Relaxed surfaces of Ag2CuAsO4 (P1)

Miller indices refer to the conventional cell with roughly a = 5.1 Å, b = 5.1 Å, c = 5.4 Å, alpha = 63.6°, beta = 65.1°, gamma = 85.8°. A slab's termination, or an adsorbate's site, needn't be the most stable one. Unless it was free, the lattice is the bulk crystal's, which may come from another functional.

A (110) slab (8 Ag, 4 As, 4 Cu and 16 O atoms), relaxed in r2SCAN with the first 13 atoms held:
32
Lattice="5.2938 0 0 -0.1246 6.8075 0 0 0 25.8786" pbc="T T F"
Ag 3.811 4.814 11.383
Ag 1.19 3.398 11.633
Cu 0.985 6.038 11.596
As 3.903 1.452 11.793
O 0.283 1.265 12.029
O 3.078 0.052 12.268
O 3.361 2.817 12.696
O 0.331 5.222 13.183
Ag 0.758 1.406 14.374
Cu 3.226 2.63 14.587
Ag 3.307 6.798 14.625
As 0.725 4.851 14.784
O 2.399 4.665 15.021
O 1.923 6.376 7.302
Ag 1.705 1.613 8.16
O 1.03 3.806 8.311
As 1.887 5.278 8.579
Ag 4.54 0.249 8.694
O 3.472 4.891 9.057
Cu 4.918 3.071 9.331
O 1.091 6.229 9.769
O 3.634 1.924 10.146
O 5.205 3.448 15.242
O 0.096 6.148 15.745
O 2.739 1.734 16.146
Cu 1.119 6.702 17.239
Ag 3.457 5.133 17.421
O 5.137 1.534 17.693
As 3.471 1.717 17.719
Ag 0.832 3.661 17.663
O 2.703 0.326 18.373
O 3.002 3.166 18.453

A (010) slab (12 Ag, 6 As, 6 Cu and 24 O atoms), relaxed in r2SCAN with the first 18 atoms held:
48
Lattice="5.5319 0 0 0.5499 8.6667 0 0 0 27.8913" pbc="T T F"
Ag 1.779 2.996 11.697
Ag 4.82 7.33 11.697
O 1.96 0.653 12.779
Ag 5.04 1.324 12.82
O 5.001 4.986 12.779
Ag 2.549 5.657 12.82
O 1.52 3.728 14.002
O 4.56 8.061 14.002
As 5.413 4.216 14.226
As 2.922 8.549 14.226
O 4.465 2.837 14.527
O 1.974 7.17 14.527
O 2.243 0.981 15.508
Cu 2.505 3.202 15.546
O 5.284 5.314 15.508
Cu 5.546 7.535 15.546
Ag 5.547 1.497 16.194
Ag 3.056 5.83 16.194
Ag 4.969 4.234 7.929
O 3.813 2.373 8.212
O 0.891 6.01 8.169
Ag 1.59 2.528 8.614
Ag 4.677 7.229 8.824
O 0.229 0.903 9.48
O 3.254 5.21 9.463
As 4.182 1.536 9.655
As 1.611 5.642 9.676
O 3.107 0.221 9.822
O 0.724 4.267 10.178
O 1.492 6.852 10.86
Cu 1.222 0.385 11.039
O 4.042 2.528 11.023
Cu 4.233 4.735 11.053
Ag 0.891 4.351 17.301
O 0.574 7.919 17.296
Ag 3.746 8.525 17.327
O 3.174 3.226 17.368
O 5.477 2.335 18.395
O 2.648 6.764 18.454
As 3.84 2.601 18.807
As 1.001 7.219 18.796
O 5.605 5.813 19.053
O 3.152 1.155 19.344
Cu 3.419 5.358 19.333
Cu 1.286 1.409 19.361
O 0.954 8.36 19.985
O 3.889 3.734 20.082
Ag 1.209 4.027 20.085

A (101) slab (12 Ag, 6 As, 6 Cu and 24 O atoms), relaxed in r2SCAN with the first 18 atoms held:
48
Lattice="6.0556 0 0 -0.8285 8.6611 0 0 0 26.7323" pbc="T T F"
Ag 4.095 0.633 11.311
Ag 0.653 4.964 11.311
O 3.09 2.681 12.017
O -0.352 7.012 12.017
Ag 0.817 2.194 12.542
Ag 3.43 6.525 12.542
O 5.211 4.006 13.192
O 1.769 8.337 13.192
As 3.69 3.322 13.464
As 0.248 7.653 13.464
Cu 4.268 0.067 14.009
O 0.102 0.311 13.998
Cu 0.826 4.398 14.009
O 2.715 4.641 13.998
O 3.715 2.131 14.678
O 0.272 6.462 14.678
Ag 1.471 1.73 15.422
Ag 4.085 6.061 15.422
Ag 3.955 3.912 7.576
O 5.372 2.139 7.788
O 2.525 5.618 7.824
Ag 0.302 5.357 8.429
Ag 3.428 1.114 8.561
O 4.661 6.922 8.94
O 1.728 2.866 8.966
As 3.07 6.434 9.221
As 0.148 2.315 9.277
O 2.078 7.817 9.537
Cu 0.166 7.609 9.908
Cu 3.326 3.336 10.067
O 5.327 3.551 10.095
O 0.185 0.943 10.284
O 2.904 5.401 10.565
O 0.531 3.795 16.149
O 3.389 8.154 16.169
Ag 1.143 7.619 16.437
Ag 4.32 3.23 16.744
O 0.313 0.537 17.442
O 2.516 5.355 17.359
As 4.77 0.037 17.696
As 1.162 4.326 17.65
Cu 4.282 5.495 18.002
Cu 1.973 1.142 18.071
O 3.832 1.397 18.145
O 0.063 5.482 18.345
O 1.529 3.069 18.658
O 3.805 7.478 18.853
Ag 1.522 7.18 19.095

A (210) slab (12 Ag, 6 As, 6 Cu and 24 O atoms), relaxed in r2SCAN with the first 21 atoms held:
48
Lattice="5.2938 0 0 -2.3655 10.6445 0 0 0 26.6483" pbc="T T F"
Ag -1.051 4.852 10.94
O 1.143 10.279 11.026
Ag 1.57 6.282 11.097
Cu -1.256 7.396 11.645
O 1.12 3.996 11.796
O 0.712 7.996 12.522
As 1.537 9.472 12.459
O 3.211 9.227 12.633
Ag 1.19 0.741 12.853
O 3.384 6.167 12.939
Ag 3.811 2.17 13.01
Cu 0.985 3.285 13.558
O 0.995 10.529 13.709
O 2.953 3.884 14.435
As 3.778 5.361 14.372
O 0.158 5.116 14.546
Ag 1.066 7.274 14.766
O 0.331 2.056 14.852
Ag -1.607 8.704 14.924
Cu 0.86 9.818 15.472
O 3.236 6.418 15.622
O 0.047 9.166 7.746
O -1.156 6.592 7.804
As -0.237 7.728 8.626
Cu 2.936 5.539 8.689
Ag 1.77 0.173 8.873
Ag 2.319 9.323 8.926
O 1.309 7.18 9.042
O 1.703 4.24 9.112
O 0.927 1.824 9.954
O -1.095 8.284 10.019
As 1.811 3.202 10.419
Cu 4.781 0.898 10.59
O 3.387 2.696 10.791
As 0.588 1.503 16.422
O 2.743 10.62 16.526
O 2.272 1.332 16.659
Ag 3.226 3.5 16.788
O 0.392 8.508 16.775
Ag 0.708 4.778 17
Cu 2.805 6.427 17.409
O -0.045 2.624 17.521
O -0.546 6.338 18.198
As 0.377 7.728 18.327
Ag 2.761 0.122 18.396
Ag 3.038 9.389 18.362
O 1.967 7.323 18.81
O -0.21 8.895 19.409

A (2-11) slab (10 Ag, 5 As, 5 Cu and 20 O atoms), relaxed in r2SCAN with the first 16 atoms held:
40
Lattice="6.0556 0 0 1.7947 8.6089 0 0 0 25.348" pbc="T T F"
As 5.798 0.454 10.846
O 6.071 8.332 10.933
O 5.774 2.08 11.343
O 5.579 5.13 11.336
Ag 1.797 5.809 11.564
Ag 1.961 2.788 11.805
Cu 4.401 8.378 11.838
O 2.512 8.159 11.944
As 4.98 5.258 12.914
O 3.458 4.527 13
O 2.966 1.325 13.404
O 4.955 6.884 13.411
Ag 5.239 2.004 13.632
Cu 1.788 4.573 13.906
Ag 7.198 7.591 13.873
O 5.954 4.354 14.012
O 1.67 3.741 7.111
O 3.935 5.499 7.52
Ag 0.656 2.213 8.23
As 2.794 4.428 8.154
Ag 5.921 5.373 8.37
O 3.661 3.13 8.935
O 0.315 0.321 9.252
O 1.876 5.348 9.282
Ag 2.844 1.164 9.631
Ag 3.823 7.004 9.553
Cu 4.729 3.852 10.273
O 0.774 0.973 15.04
As 2.378 1.544 15.005
O 2.478 3.17 15.414
O 2.037 6.127 15.44
Ag 4.226 7.019 15.675
Ag 4.572 3.852 15.935
O 3.296 0.558 16.042
Cu 5.201 0.625 15.987
As 1.492 6.259 17.081
O 6.189 5.231 17.316
O 7.16 7.859 17.373
Cu 4.472 5.626 17.776
O 2.706 5.698 18.124

A (100) slab (12 Ag, 6 As, 6 Cu and 24 O atoms), relaxed in r2SCAN with the first 18 atoms held:
48
Lattice="5.2938 0 0 0.8121 9.0693 0 0 0 27.872" pbc="T T F"
Ag 4.748 1.82 11.691
Ag 2.507 6.355 11.691
Cu 1.922 2.599 12.657
Cu 4.975 7.134 12.657
O 1.268 0.94 13.312
O 4.321 5.474 13.312
O 3.89 2.773 13.705
O 1.649 7.308 13.705
O 1.095 3.843 14.326
As 4.715 4.139 14.271
O 4.148 8.378 14.326
As 2.474 8.674 14.271
Ag 4.243 1.173 15.435
Ag 2.002 5.707 15.435
O 1.12 0.035 15.85
O 4.173 4.569 15.85
Ag 1.57 2.402 16.181
Ag 4.623 6.937 16.181
Ag 5.506 4.894 8.289
O 2.624 4.628 8.373
O 4.2 0.366 8.723
Cu 0.335 1.502 9.013
O 2.065 2.075 9.007
Cu 2.356 6.314 9.057
O 4.472 6.742 9.202
As 2.786 3.457 9.617
O 1.733 7.88 9.744
As 5.316 8.112 9.702
O 4.472 3.266 9.773
Ag 1.982 0.553 10.988
Ag 5.311 5.044 11.139
O 2.176 3.906 11.172
O 4.904 8.518 11.33
Cu 4.005 3.2 17.17
Cu 1.816 7.701 17.196
O 3.385 1.463 17.601
O 1.136 6.006 17.798
O 0.661 3.283 18.066
O 3.725 8.012 18.371
O 1.01 8.996 18.646
As 3.863 0.3 18.764
As 1.41 4.639 18.789
O 3.068 4.349 18.911
Ag 4.304 6.296 19.583
Ag 1.379 1.56 19.701
O 3.512 0.999 20.285
O 0.593 4.808 20.276
Ag 4.452 3.026 20.395

A (1-10) slab (8 Ag, 4 As, 4 Cu and 16 O atoms), relaxed in r2SCAN with the first 12 atoms held:
32
Lattice="5.2938 0 0 0.9367 5.9827 0 0 0 27.435" pbc="T T F"
O 5.209 5.599 11.875
Ag 5.684 3.254 12.019
As 3.535 5.836 12.061
O 2.204 1.455 12.43
Cu 2.858 3.043 13.243
O 2.993 4.935 13.427
Ag 5.18 0.016 14.007
O 4.826 2.372 14.066
O 2.031 2.613 15.279
Ag 2.507 0.268 15.423
As 5.652 2.85 15.465
O 5.257 4.452 15.833
O 5.213 2.394 7.06
Ag 5.036 0.331 7.421
O 2.261 2.777 8.489
As 0.583 3.01 8.475
O 5.494 4.66 8.694
Ag 2.619 0.584 8.866
O 5.249 2.222 9.898
Cu 5.149 0.267 10.061
Ag 3.078 3.015 10.625
O 2.694 5.381 10.658
Cu 4.978 0.063 16.688
O 5.117 1.966 16.836
Ag 3.004 3.089 17.304
O 2.589 5.426 17.502
O 5.099 5.673 18.625
Ag 5.656 3.452 18.728
As 3.441 5.752 18.954
O 1.986 1.242 19.615
Cu 2.685 2.875 19.806
O 3.095 4.58 20.144
